Relaxed point defects in NaB13C2 (Imma)

Each is one defect in a periodic cell, named by the atoms that it adds and removes. Nearby atoms may have rearranged, and its site needn't be the most stable one. Unless it was free, the lattice is the bulk crystal's, which may come from another functional.

Na in place of one B atom (B103C16Na9, charge +1, atomic moments summing to 0.5 μB), loosely relaxed in r2SCAN:
128
Lattice="-5.6602 0 -8.0704 -5.6602 0 8.0704 0 10.9167 0" pbc="T T T"
B -5.659 9.102 -7.951
B -5.658 7.271 -7.95
B -5.636 0.795 -6.645
B -5.636 4.662 -6.642
Na -6.852 2.729 -5.957
Na -5.648 8.187 -5.322
C -5.627 1.1 -5.081
C -5.627 4.356 -5.076
B -7.041 0.782 -4.433
B -4.247 0.793 -4.436
B -7.041 4.677 -4.43
B -4.247 4.666 -4.433
B -8.484 1.815 -3.916
B -2.822 1.819 -3.919
B -8.484 3.644 -3.914
B -2.822 3.639 -3.917
B -7.054 6.248 -3.611
B -4.254 6.246 -3.608
B -7.054 10.127 -3.613
B -4.254 10.13 -3.61
C -5.656 6.774 -2.978
C -5.656 9.601 -2.981
Na -5.615 2.729 -2.937
B -5.656 8.188 -2.87
B -7.578 0.718 -2.74
B -3.731 0.716 -2.738
B -9.395 4.733 -2.744
B -7.578 4.74 -2.739
B -3.731 4.743 -2.737
B -8.492 6.272 -2.615
B -2.818 6.273 -2.614
B -8.492 10.103 -2.617
B -2.818 10.101 -2.616
B -5.66 6.271 -1.419
B -5.66 10.103 -1.421
B -10.399 0.725 -1.285
B -6.566 0.727 -1.292
B -4.75 0.723 -1.295
B -0.906 0.726 -1.286
Na -8.443 2.729 -1.278
Na -2.794 2.73 -1.346
B -10.399 4.732 -1.282
B -6.566 4.731 -1.29
B -4.75 4.735 -1.294
B -0.906 4.731 -1.283
B -8.486 8.187 -1.17
B -2.823 8.187 -1.169
C -8.487 6.775 -1.062
C -2.825 6.775 -1.059
C -8.487 9.599 -1.065
C -2.826 9.599 -1.062
B -9.88 6.243 -0.419
B -7.094 6.241 -0.415
B -1.434 6.242 -0.417
B -4.227 6.251 -0.419
B -9.879 10.131 -0.421
B -7.094 10.133 -0.417
B -4.227 10.123 -0.421
B -1.434 10.132 -0.419
B -5.66 1.812 -0.128
B -5.66 3.645 -0.126
B -5.662 7.276 0.114
B -5.662 9.099 0.114
B -9.87 0.776 0.411
B -7.093 0.784 0.41
B -4.243 0.762 0.401
B -1.439 0.779 0.405
B -9.87 4.681 0.414
B -7.093 4.674 0.412
B -4.243 4.696 0.403
B -1.439 4.678 0.407
C -2.858 1.319 1.044
B -3.067 2.729 1.049
C -2.858 4.139 1.046
C -8.485 1.316 1.059
C -8.484 4.142 1.062
B -8.495 2.729 1.174
B -10.396 6.188 1.281
B -6.574 6.185 1.285
B -4.755 6.19 1.284
B -0.915 6.184 1.282
Na -8.475 8.187 1.282
Na -2.846 8.187 1.281
B -10.396 10.186 1.279
B -6.573 10.189 1.283
B -4.755 10.185 1.282
B -0.916 10.191 1.28
B -5.665 0.806 1.414
B -5.665 4.652 1.415
B -8.479 0.809 2.612
B -2.842 0.801 2.612
B -8.479 4.649 2.614
B -2.842 4.657 2.614
B -9.385 6.182 2.748
B -7.567 6.183 2.748
B -3.747 6.186 2.748
B -1.923 6.183 2.741
Na -5.663 8.188 2.743
B -9.385 10.192 2.746
B -7.567 10.192 2.746
B -3.747 10.189 2.746
B -1.923 10.192 2.739
B -5.663 2.729 2.864
C -5.655 1.315 2.97
C -5.655 4.143 2.972
B -7.05 0.783 3.615
B -4.264 0.784 3.619
B -7.05 4.675 3.618
B -4.265 4.675 3.621
B -8.488 7.272 3.914
B -2.823 7.272 3.912
B -8.488 9.103 3.914
B -2.823 9.104 3.911
B -7.048 6.243 4.449
B -7.048 10.132 4.446
B -4.262 10.134 4.449
B -4.263 6.242 4.451
C -5.655 6.773 5.099
C -5.655 9.603 5.093
B -5.655 8.188 5.206
B -7.576 0.723 5.32
B -3.734 0.726 5.324
Na -5.643 2.73 5.315
B -7.575 4.736 5.323
B -5.655 6.267 6.654
B -5.655 10.106 6.652
B -5.649 1.814 7.955
B -5.649 3.644 7.958

Na in place of one B atom (B103C16Na9, charge +3, atomic moments summing to 0.6 μB), loosely relaxed in r2SCAN:
128
Lattice="-5.6602 0 -8.0704 -5.6602 0 8.0704 0 10.9167 0" pbc="T T T"
B -5.665 7.259 -7.967
B -5.666 9.098 -7.986
B -5.645 4.692 -6.677
Na -6.736 2.541 -6.233
Na -5.679 8.125 -5.287
B -7.495 10.238 -5.319
B -3.778 10.165 -5.317
C -5.651 4.192 -5.155
B -5.242 2.906 -4.701
C -5.549 1.486 -4.518
B -7.055 4.667 -4.466
B -4.241 4.662 -4.45
B -4.237 0.721 -4.408
B -6.988 0.832 -4.371
B -8.488 1.83 -3.911
B -2.794 1.774 -3.924
B -8.487 3.644 -3.921
B -2.837 3.613 -3.937
B -7.053 6.238 -3.643
B -4.267 6.227 -3.623
B -7.03 10.125 -3.608
B -4.259 10.063 -3.602
C -5.659 6.762 -2.999
B -5.665 8.169 -2.857
C -5.659 9.588 -2.946
B -9.383 0.723 -2.759
B -7.581 4.739 -2.762
B -7.592 0.718 -2.707
B -3.72 0.688 -2.711
B -3.748 4.73 -2.746
B -8.49 6.272 -2.639
B -2.828 6.254 -2.63
B -8.475 10.092 -2.617
B -2.824 10.058 -2.61
Na -5.866 2.747 -2.461
Na -2.823 2.747 -1.37
B -5.668 6.28 -1.43
B -5.665 10.094 -1.402
B -6.583 0.707 -1.257
B -4.754 0.708 -1.275
Na -8.532 2.78 -1.286
B -4.761 4.743 -1.297
B -0.918 4.732 -1.31
B -6.583 4.757 -1.29
B -8.489 8.184 -1.181
B -2.836 8.172 -1.173
C -8.49 6.775 -1.085
C -2.836 6.763 -1.084
C -8.49 9.598 -1.051
C -2.836 9.587 -1.041
B -7.1 6.25 -0.423
B -4.235 6.25 -0.431
B -1.444 6.245 -0.435
B -9.882 6.251 -0.439
B -9.886 10.111 -0.429
B -7.097 10.12 -0.397
B -4.236 10.114 -0.405
B -1.434 10.107 -0.434
B -5.672 1.812 -0.091
B -5.668 3.659 -0.109
B -5.666 7.276 0.113
B -5.663 9.09 0.131
B -1.514 0.773 0.285
B -9.866 0.783 0.365
B -7.114 0.772 0.432
B -4.249 0.754 0.413
B -9.879 4.688 0.387
B -7.099 4.684 0.402
B -4.247 4.697 0.393
B -1.447 4.682 0.385
C -2.837 1.32 1.03
B -3.078 2.739 1.043
C -8.494 4.147 1.031
C -2.853 4.136 1.028
C -8.552 1.318 1.083
B -8.515 2.744 1.164
B -10.403 6.196 1.261
B -6.577 6.181 1.278
B -4.756 6.185 1.275
B -0.922 6.19 1.264
Na -8.421 8.134 1.274
Na -2.894 8.149 1.283
B -10.396 10.088 1.274
B -0.903 10.131 1.268
B -6.577 10.176 1.302
B -4.747 10.184 1.3
B -5.671 0.805 1.439
B -5.669 4.654 1.407
B -8.498 0.792 2.619
B -2.795 0.836 2.617
B -8.48 4.637 2.594
B -2.838 4.639 2.6
B -9.393 6.173 2.727
B -7.574 6.167 2.735
B -3.744 6.178 2.731
B -1.924 6.178 2.723
Na -5.646 8.157 2.74
B -7.598 10.169 2.738
B -3.692 10.205 2.738
B -5.663 2.717 2.851
C -5.651 1.303 2.99
C -5.656 4.13 2.951
B -7.042 0.76 3.619
B -4.247 0.791 3.623
B -7.054 4.655 3.597
B -4.266 4.668 3.604
B -8.492 7.242 3.907
B -2.822 7.269 3.896
B -8.493 9.056 3.92
B -2.796 9.101 3.909
B -7.058 6.215 4.431
B -4.263 6.238 4.425
B -7.05 10.099 4.447
B -4.238 10.13 4.445
C -5.67 6.752 5.066
C -5.637 9.579 5.075
B -5.652 8.158 5.177
B -7.575 0.697 5.3
Na -5.649 2.784 5.253
B -7.588 4.717 5.305
B -3.74 4.74 5.301
B -5.664 6.273 6.626
B -5.655 10.094 6.618
B -6.552 0.717 6.725
B -4.768 0.726 6.744
B -4.741 4.742 6.757
B -5.659 1.827 7.804
B -5.652 3.663 7.915

Na in place of one B atom (B103C16Na9, charge -1, atomic moments summing to 0.7 μB), loosely relaxed in r2SCAN:
128
Lattice="-5.6602 0 -8.0704 -5.6602 0 8.0704 0 10.9167 0" pbc="T T T"
B -5.665 7.258 -7.938
B -5.663 9.116 -7.938
B -5.643 0.849 -6.622
B -5.644 4.609 -6.621
Na -6.997 2.729 -6.086
B -7.577 6.173 -5.319
B -3.732 6.154 -5.314
Na -5.658 8.187 -5.331
B -7.577 10.201 -5.321
B -3.73 10.221 -5.315
C -5.619 1.306 -5.076
C -5.62 4.151 -5.072
B -7.023 0.818 -4.446
B -4.257 0.837 -4.443
B -7.022 4.638 -4.444
B -4.259 4.621 -4.441
B -8.479 1.811 -3.907
B -2.808 1.835 -3.91
B -8.481 3.646 -3.905
B -2.808 3.623 -3.907
B -7.048 6.229 -3.623
B -4.251 6.219 -3.617
B -7.048 10.146 -3.624
B -4.249 10.158 -3.619
Na -5.614 2.728 -2.973
C -5.651 6.772 -2.982
C -5.649 9.605 -2.986
B -5.646 8.189 -2.879
B -7.576 0.725 -2.748
B -3.72 0.738 -2.74
B -7.577 4.733 -2.746
B -3.721 4.721 -2.738
B -8.487 6.266 -2.616
B -2.815 6.257 -2.62
B -8.486 10.107 -2.618
B -2.814 10.118 -2.622
B -5.66 6.271 -1.421
B -5.66 10.104 -1.423
B -10.409 0.735 -1.286
B -6.57 0.726 -1.298
B -4.745 0.725 -1.295
B -0.91 0.741 -1.28
Na -8.475 2.729 -1.282
B -10.409 4.722 -1.283
B -6.57 4.732 -1.296
B -4.745 4.734 -1.293
B -0.91 4.715 -1.278
B -8.495 8.186 -1.165
B -2.814 8.187 -1.171
Na -2.788 2.729 -1.111
C -8.495 6.772 -1.058
C -2.822 6.773 -1.061
C -8.495 9.601 -1.06
C -2.822 9.602 -1.063
B -9.888 6.231 -0.407
B -7.097 6.239 -0.416
B -1.438 6.217 -0.401
B -4.232 6.255 -0.419
B -9.888 10.144 -0.409
B -7.097 10.135 -0.417
B -4.231 10.12 -0.42
B -1.437 10.156 -0.402
B -5.664 1.809 -0.15
B -5.665 3.65 -0.148
B -5.674 7.274 0.117
B -5.673 9.101 0.116
B -9.885 0.794 0.414
B -7.097 0.79 0.403
B -4.221 0.752 0.41
B -1.476 0.829 0.421
B -1.476 4.627 0.422
B -9.885 4.664 0.416
B -7.098 4.668 0.404
B -4.222 4.707 0.411
C -8.486 1.32 1.053
C -2.894 1.338 1.074
C -8.487 4.138 1.056
C -2.895 4.12 1.074
B -8.497 2.729 1.176
B -10.41 6.159 1.294
B -6.577 6.175 1.286
B -4.761 6.19 1.286
B -0.915 6.151 1.292
Na -8.494 8.187 1.298
Na -2.819 8.187 1.286
B -10.409 10.216 1.293
B -6.577 10.2 1.285
B -4.76 10.185 1.285
B -0.914 10.223 1.292
B -5.668 0.821 1.401
B -3.511 2.729 1.422
B -5.669 4.639 1.402
B -4.974 2.728 2.41
B -8.473 0.834 2.62
B -2.84 0.789 2.599
B -8.474 4.625 2.622
B -2.841 4.669 2.6
B -7.565 10.219 2.748
B -7.566 6.156 2.75
B -3.75 6.188 2.758
Na -5.675 8.188 2.753
B -3.748 10.187 2.757
C -5.626 1.371 2.942
C -5.627 4.086 2.944
B -7.013 0.844 3.602
B -4.26 0.798 3.627
B -7.012 4.615 3.605
B -4.262 4.66 3.628
B -8.477 7.255 3.913
B -2.825 7.268 3.923
B -8.476 9.12 3.913
B -2.826 9.106 3.922
B -7.039 6.213 4.446
B -7.039 10.163 4.443
B -4.265 6.239 4.46
B -4.265 10.138 4.458
Na -5.695 2.729 5.133
C -5.659 6.771 5.109
C -5.658 9.603 5.102
B -5.665 8.188 5.212
B -7.561 0.744 5.321
B -3.737 0.728 5.329
B -7.561 4.715 5.323
B -3.738 4.729 5.331
B -5.664 6.257 6.666
B -5.663 10.116 6.664
B -5.653 1.823 7.944
B -5.653 3.634 7.947

Na in place of one B atom (B103C16Na9, charge -3, atomic moments summing to 0.5 μB), loosely relaxed in r2SCAN:
128
Lattice="-5.6602 0 -8.0704 -5.6602 0 8.0704 0 10.9167 0" pbc="T T T"
B -5.663 9.125 -7.95
B -5.663 7.248 -7.949
B -5.65 0.814 -6.641
B -5.649 4.644 -6.642
Na -6.962 2.729 -6.016
Na -5.672 8.187 -5.34
C -5.641 1.132 -5.081
C -5.64 4.326 -5.077
B -7.052 0.772 -4.439
B -4.257 0.807 -4.441
B -7.05 4.68 -4.437
B -4.257 4.654 -4.438
B -8.495 1.784 -3.915
B -2.827 1.838 -3.929
B -2.826 3.623 -3.927
B -8.496 3.669 -3.915
B -4.238 6.232 -3.604
B -7.054 6.254 -3.614
B -7.056 10.117 -3.615
B -4.239 10.146 -3.607
C -5.647 6.776 -2.985
C -5.646 9.6 -2.987
Na -5.607 2.73 -2.933
B -5.626 8.188 -2.873
B -7.586 0.702 -2.742
B -3.725 0.739 -2.738
B -3.725 4.721 -2.736
B -7.586 4.754 -2.74
B -2.804 6.234 -2.593
B -8.504 6.287 -2.618
B -8.504 10.085 -2.619
B -2.805 10.144 -2.596
B -2.2 8.187 -1.509
B -5.642 6.286 -1.415
B -5.642 10.09 -1.417
B -10.408 0.74 -1.289
B -6.558 0.712 -1.29
B -4.734 0.708 -1.28
B -0.909 0.77 -1.277
Na -8.487 2.728 -1.3
B -10.408 4.716 -1.288
B -6.558 4.746 -1.289
B -0.908 4.687 -1.275
B -4.734 4.751 -1.28
B -8.51 8.187 -1.164
Na -2.808 2.729 -1.078
C -8.493 6.776 -1.054
C -2.779 6.812 -1.094
C -8.494 9.598 -1.054
C -2.781 9.562 -1.099
B -9.894 6.232 -0.422
B -1.457 6.188 -0.432
B -7.087 6.252 -0.414
B -4.179 6.32 -0.436
B -9.895 10.141 -0.424
B -7.087 10.123 -0.414
B -4.18 10.055 -0.438
B -1.458 10.184 -0.434
B -5.652 1.789 -0.126
B -5.652 3.67 -0.126
B -5.664 7.293 0.102
B -5.664 9.083 0.102
B -4.212 0.716 0.421
B -9.875 0.787 0.409
B -7.074 0.771 0.415
B -1.482 0.835 0.423
B -1.48 4.621 0.424
B -9.875 4.671 0.411
B -7.074 4.688 0.416
B -4.212 4.744 0.421
C -8.475 1.317 1.049
Na -2.881 8.187 1.03
C -2.898 1.345 1.094
C -8.475 4.142 1.052
C -2.899 4.112 1.092
B -8.466 2.73 1.166
B -10.402 6.173 1.28
B -6.563 6.207 1.288
B -4.747 6.24 1.273
B -0.924 6.168 1.27
Na -8.435 8.188 1.301
B -4.747 10.135 1.272
B -10.403 10.202 1.279
B -6.563 10.169 1.287
B -0.925 10.205 1.27
B -5.643 0.765 1.434
B -5.644 4.694 1.434
B -3.557 2.729 1.459
B -5.049 2.729 2.506
B -8.468 0.826 2.616
B -2.857 0.752 2.598
B -8.468 4.635 2.617
B -2.857 4.703 2.597
B -9.378 6.169 2.748
B -1.926 6.207 2.741
B -9.378 10.208 2.747
B -1.927 10.166 2.741
B -7.556 6.167 2.758
B -3.745 6.242 2.757
B -3.746 10.131 2.757
B -7.556 10.211 2.756
C -5.613 1.346 2.936
C -5.614 4.113 2.934
Na -5.62 8.187 2.98
B -4.289 0.723 3.603
B -7.007 0.856 3.595
B -7.006 4.604 3.595
B -4.289 4.733 3.602
B -8.483 7.25 3.915
B -2.815 7.29 3.924
B -8.483 9.13 3.913
B -2.816 9.081 3.924
B -7.028 6.195 4.46
B -4.306 6.319 4.468
B -4.308 10.053 4.467
B -7.03 10.184 4.457
Na -5.705 2.729 5.062
C -5.699 6.805 5.131
C -5.704 9.569 5.125
B -3.75 0.701 5.312
B -7.574 0.771 5.312
B -7.573 4.69 5.314
B -3.749 4.755 5.313
B -6.313 8.186 5.564
B -5.671 6.235 6.64
B -5.673 10.137 6.637
B -5.644 1.828 7.961
B -5.644 3.629 7.964

Na in place of one B atom (B103C16Na9, charge -5, atomic moments summing to 0.6 μB), loosely relaxed in r2SCAN:
128
Lattice="-5.6602 0 -8.0704 -5.6602 0 8.0704 0 10.9167 0" pbc="T T T"
B -5.664 7.247 -7.954
B -5.663 9.124 -7.955
B -5.649 0.824 -6.597
B -5.648 4.633 -6.595
Na -6.977 2.729 -6.019
Na -5.672 8.187 -5.337
C -5.64 1.238 -5.067
C -5.64 4.219 -5.065
B -7.016 0.77 -4.451
B -4.283 0.808 -4.451
B -4.283 4.651 -4.45
B -7.016 4.686 -4.45
B -8.499 1.779 -3.913
B -2.826 1.834 -3.927
B -2.825 3.626 -3.926
B -8.501 3.678 -3.913
B -4.231 6.232 -3.619
B -7.06 6.258 -3.624
B -7.061 10.116 -3.625
B -4.231 10.144 -3.619
Na -5.602 2.729 -3.069
C -5.645 6.778 -2.986
C -5.646 9.598 -2.988
B -5.624 8.188 -2.874
B -7.586 0.701 -2.755
B -3.725 0.742 -2.752
B -3.725 4.717 -2.751
B -7.587 4.755 -2.754
B -2.804 6.232 -2.603
B -8.502 6.291 -2.623
B -8.503 10.083 -2.624
B -2.805 10.145 -2.605
B -2.198 8.187 -1.527
B -5.642 6.286 -1.421
B -5.643 10.09 -1.422
B -10.413 0.744 -1.286
B -6.559 0.712 -1.297
B -4.734 0.707 -1.289
B -0.907 0.776 -1.274
Na -8.485 2.729 -1.303
B -10.411 4.712 -1.284
B -6.559 4.747 -1.297
B -0.905 4.68 -1.273
B -4.733 4.753 -1.288
B -8.515 8.186 -1.162
Na -2.813 2.729 -1.088
C -8.496 6.775 -1.052
C -2.771 6.806 -1.101
C -8.497 9.598 -1.055
C -2.773 9.569 -1.105
B -9.898 6.229 -0.412
B -1.452 6.185 -0.423
B -7.088 6.251 -0.417
B -4.177 6.325 -0.441
B -4.178 10.05 -0.443
B -9.898 10.144 -0.413
B -7.089 10.124 -0.417
B -1.452 10.187 -0.424
B -5.651 1.787 -0.132
B -5.651 3.672 -0.132
B -5.666 7.292 0.101
B -5.666 9.084 0.1
B -4.213 0.711 0.415
B -9.889 0.79 0.421
B -7.078 0.772 0.412
B -1.471 0.84 0.433
B -1.47 4.616 0.433
B -9.888 4.668 0.424
B -7.079 4.687 0.413
B -4.213 4.748 0.416
Na -2.852 8.187 1.028
C -8.476 1.317 1.053
C -2.905 1.336 1.096
C -8.476 4.142 1.055
C -2.906 4.121 1.095
B -8.483 2.729 1.176
B -10.409 6.175 1.287
B -6.564 6.207 1.286
B -4.749 6.244 1.272
B -0.919 6.169 1.275
Na -8.453 8.188 1.311
B -4.748 10.131 1.27
B -10.409 10.2 1.286
B -6.564 10.169 1.285
B -0.919 10.202 1.275
B -5.645 0.762 1.428
B -5.645 4.698 1.429
B -3.54 2.729 1.476
B -5.06 2.729 2.497
B -8.476 0.829 2.628
B -2.848 0.751 2.61
B -8.475 4.63 2.629
B -2.849 4.706 2.611
B -1.926 6.215 2.747
B -1.928 10.158 2.746
B -9.377 6.171 2.755
B -7.559 6.163 2.76
B -3.743 6.246 2.759
B -3.743 10.129 2.758
B -9.378 10.204 2.754
B -7.56 10.214 2.759
C -5.608 1.342 2.928
C -5.609 4.117 2.927
Na -5.63 8.187 3.01
B -4.286 0.72 3.609
B -7.007 0.861 3.601
B -7.006 4.599 3.602
B -4.287 4.738 3.609
B -8.465 7.249 3.921
B -2.828 7.294 3.931
B -8.465 9.128 3.92
B -2.83 9.08 3.931
B -7.023 6.181 4.464
B -4.311 6.324 4.473
B -4.313 10.052 4.471
B -7.024 10.196 4.462
Na -5.701 2.729 5.064
C -5.706 6.805 5.145
C -5.71 9.57 5.139
B -3.755 0.7 5.311
B -7.569 0.778 5.309
B -7.568 4.681 5.311
B -3.755 4.757 5.312
B -6.281 8.187 5.565
B -5.672 6.226 6.64
B -5.673 10.145 6.638
B -5.646 1.825 7.968
B -5.643 3.631 7.969

Na in place of one C atom (B104C15Na9, charge +1), loosely relaxed in r2SCAN:
128
Lattice="-5.6602 0 -8.0704 -5.6602 0 8.0704 0 10.9167 0" pbc="T T T"
B -5.654 7.284 -7.92
B -5.665 9.2 -7.914
B -4.769 10.389 -6.801
B -5.676 1.113 -6.726
B -5.649 4.518 -6.662
B -5.598 2.111 -5.336
B -7.572 6.098 -5.34
B -7.587 10.329 -5.32
B -3.774 10.332 -5.311
C -5.633 3.779 -5.183
Na -5.702 9.125 -5.164
Na -5.612 7.251 -5.119
B -7.007 4.543 -4.471
B -4.285 4.546 -4.465
B -7.059 0.847 -4.356
B -4.328 0.901 -4.35
B -8.5 1.87 -3.892
B -2.826 1.872 -3.882
B -8.5 3.646 -3.906
B -2.8 3.646 -3.9
B -7.046 6.17 -3.611
B -4.248 6.166 -3.605
B -7.07 10.197 -3.559
B -4.282 10.215 -3.569
C -5.647 6.763 -2.959
C -5.673 9.615 -2.92
Na -5.658 2.784 -2.83
B -7.57 4.712 -2.752
B -5.658 8.183 -2.8
B -7.593 0.767 -2.699
B -3.745 0.776 -2.699
B -1.929 0.755 -2.746
B -3.729 4.713 -2.747
B -8.475 6.268 -2.628
B -2.823 6.269 -2.625
B -8.507 10.132 -2.593
B -2.841 10.138 -2.598
B -5.65 6.278 -1.404
B -5.669 10.137 -1.376
B -6.575 0.758 -1.252
B -4.761 0.76 -1.254
Na -8.505 2.779 -1.272
Na -2.814 2.779 -1.269
B -6.561 4.74 -1.284
B -4.737 4.74 -1.285
B -8.498 8.215 -1.156
B -2.82 8.218 -1.158
C -8.473 6.796 -1.079
C -2.824 6.799 -1.076
C -8.511 9.633 -1.029
C -2.83 9.636 -1.033
B -9.876 6.253 -0.431
B -7.085 6.261 -0.417
B -4.215 6.262 -0.417
B -1.424 6.253 -0.428
B -9.899 10.211 -0.406
B -7.107 10.162 -0.386
B -4.232 10.163 -0.388
B -1.442 10.212 -0.408
B -5.667 1.847 -0.099
B -5.654 3.664 -0.113
B -5.654 7.294 0.122
B -5.667 9.128 0.143
B -7.104 0.817 0.437
B -4.24 0.817 0.435
B -9.898 0.901 0.368
B -1.445 0.904 0.365
B -9.878 4.658 0.371
B -7.082 4.697 0.407
B -4.22 4.697 0.407
B -1.42 4.66 0.374
C -8.472 4.165 1.029
C -2.826 4.168 1.026
C -8.493 1.362 1.06
C -2.855 1.364 1.061
B -8.475 2.768 1.159
B -2.845 2.771 1.161
B -10.384 6.097 1.248
B -0.91 6.101 1.252
B -6.568 6.199 1.282
B -4.736 6.2 1.281
Na -8.521 8.211 1.299
Na -2.804 8.203 1.294
B -6.591 10.229 1.31
B -4.755 10.228 1.307
B -0.918 10.394 1.268
B -5.672 0.843 1.439
B -5.651 4.67 1.413
B -8.531 0.905 2.621
B -2.823 0.899 2.616
B -8.472 4.608 2.61
B -2.819 4.611 2.607
B -9.373 6.09 2.731
B -7.577 6.175 2.738
B -3.717 6.175 2.737
Na -5.661 8.191 2.736
B -7.62 10.242 2.757
B -3.73 10.24 2.759
B -5.659 2.756 2.86
C -5.673 1.346 2.994
C -5.646 4.164 2.964
B -7.08 0.828 3.632
B -4.266 0.827 3.632
B -7.041 4.682 3.615
B -4.254 4.682 3.612
B -8.517 7.257 3.899
B -2.79 7.257 3.898
B -8.54 9.148 3.909
B -2.803 9.141 3.912
B -7.052 6.256 4.432
B -4.247 6.253 4.431
B -7.085 10.165 4.447
B -4.26 10.163 4.449
C -5.648 6.804 5.068
C -5.674 9.636 5.091
B -5.66 8.215 5.188
B -3.75 0.759 5.326
Na -5.676 2.781 5.29
B -3.741 4.75 5.308
B -7.559 4.751 5.31
B -5.65 6.312 6.642
B -6.579 0.778 6.743
B -4.76 0.78 6.745
B -4.742 4.766 6.748
B -5.669 10.158 6.65
B -6.557 4.767 6.752
B -5.67 1.899 7.829
B -5.653 3.668 7.871

Na in place of one C atom (B104C15Na9, charge +3), loosely relaxed in r2SCAN:
128
Lattice="-5.6602 0 -8.0704 -5.6602 0 8.0704 0 10.9167 0" pbc="T T T"
B -5.66 7.282 -7.928
B -5.66 9.164 -7.886
B -5.661 1.056 -6.664
B -5.66 4.593 -6.7
B -6.563 10.304 -6.731
B -4.758 10.305 -6.732
B -5.661 2.599 -5.891
B -7.557 6.122 -5.336
B -3.764 6.121 -5.334
Na -5.659 8.13 -5.342
C -5.66 3.876 -5.158
B -7.047 4.573 -4.475
B -4.274 4.572 -4.473
B -7.486 0.578 -4.365
B -3.829 0.575 -4.363
B -8.51 3.618 -3.924
B -2.809 3.617 -3.924
Na -5.657 1.597 -3.827
B -7.04 6.184 -3.646
B -4.281 6.183 -3.645
B -7.082 10.042 -3.611
B -4.238 10.042 -3.61
C -5.661 6.744 -3.002
C -5.66 9.581 -2.991
B -5.661 8.149 -2.887
B -7.579 4.709 -2.753
B -3.744 4.708 -2.751
B -7.648 0.693 -2.699
B -3.671 0.692 -2.696
B -8.484 6.242 -2.635
B -2.837 6.241 -2.636
B -8.528 10.048 -2.602
B -2.79 10.047 -2.601
Na -5.667 3.069 -2.484
B -5.66 6.281 -1.421
B -5.66 10.087 -1.433
B -10.41 0.744 -1.288
B -6.567 0.717 -1.301
B -4.751 0.716 -1.303
B -0.909 0.743 -1.287
Na -8.546 2.765 -1.277
Na -2.774 2.765 -1.278
B -6.589 4.772 -1.261
B -4.732 4.769 -1.264
B -8.509 8.187 -1.162
B -2.809 8.186 -1.163
C -8.486 6.774 -1.088
C -2.833 6.773 -1.089
C -8.517 9.603 -1.026
C -2.801 9.602 -1.026
B -9.886 6.252 -0.431
B -7.095 6.256 -0.416
B -4.224 6.253 -0.419
B -1.435 6.252 -0.429
B -7.098 10.119 -0.426
B -4.221 10.118 -0.427
B -9.889 10.176 -0.376
B -1.429 10.174 -0.375
B -5.659 1.823 -0.128
B -5.662 3.671 -0.096
B -5.659 7.28 0.11
B -5.66 9.089 0.102
B -7.081 0.78 0.387
B -4.238 0.779 0.385
B -1.45 0.85 0.409
B -9.871 0.851 0.409
B -9.88 4.68 0.375
B -7.095 4.69 0.412
B -4.228 4.688 0.41
B -1.441 4.68 0.377
C -8.449 1.323 1.048
C -2.871 1.323 1.047
C -8.494 4.142 1.022
C -2.829 4.143 1.023
B -8.443 2.744 1.156
B -2.879 2.744 1.155
B -10.412 6.146 1.28
B -0.91 6.145 1.282
B -6.576 6.183 1.287
B -4.745 6.183 1.284
Na -8.486 8.126 1.278
Na -2.842 8.126 1.277
B -6.557 10.175 1.258
B -4.762 10.175 1.255
B -5.659 0.802 1.391
B -5.661 4.65 1.416
B -8.374 0.779 2.543
B -2.944 0.781 2.543
B -8.493 4.601 2.601
B -2.828 4.602 2.601
B -7.591 6.15 2.733
B -3.729 6.15 2.736
Na -5.658 8.131 2.741
B -9.356 10.145 2.73
B -7.52 10.137 2.736
B -3.797 10.138 2.738
B -1.96 10.147 2.727
B -5.659 2.718 2.843
C -5.658 1.299 2.947
C -5.66 4.126 2.961
B -7.001 0.743 3.611
B -4.316 0.744 3.612
B -7.054 4.65 3.604
B -4.266 4.651 3.605
B -8.499 7.214 3.898
B -2.823 7.215 3.898
B -8.469 9.031 3.911
B -2.851 9.032 3.911
B -8.404 1.815 4.15
B -2.914 1.816 4.151
B -7.061 6.208 4.426
B -4.261 6.208 4.428
B -7.03 10.084 4.45
B -4.288 10.086 4.451
C -5.662 6.753 5.05
B -5.66 8.153 5.212
C -5.66 9.578 5.157
B -7.534 0.698 5.32
B -3.785 0.7 5.321
Na -5.661 2.77 5.287
B -7.574 4.717 5.304
B -3.747 4.718 5.307
B -5.661 6.293 6.637
B -5.659 10.129 6.685
B -6.575 4.752 6.756
B -4.745 4.753 6.753
B -5.661 1.878 7.873
B -5.66 3.674 7.889
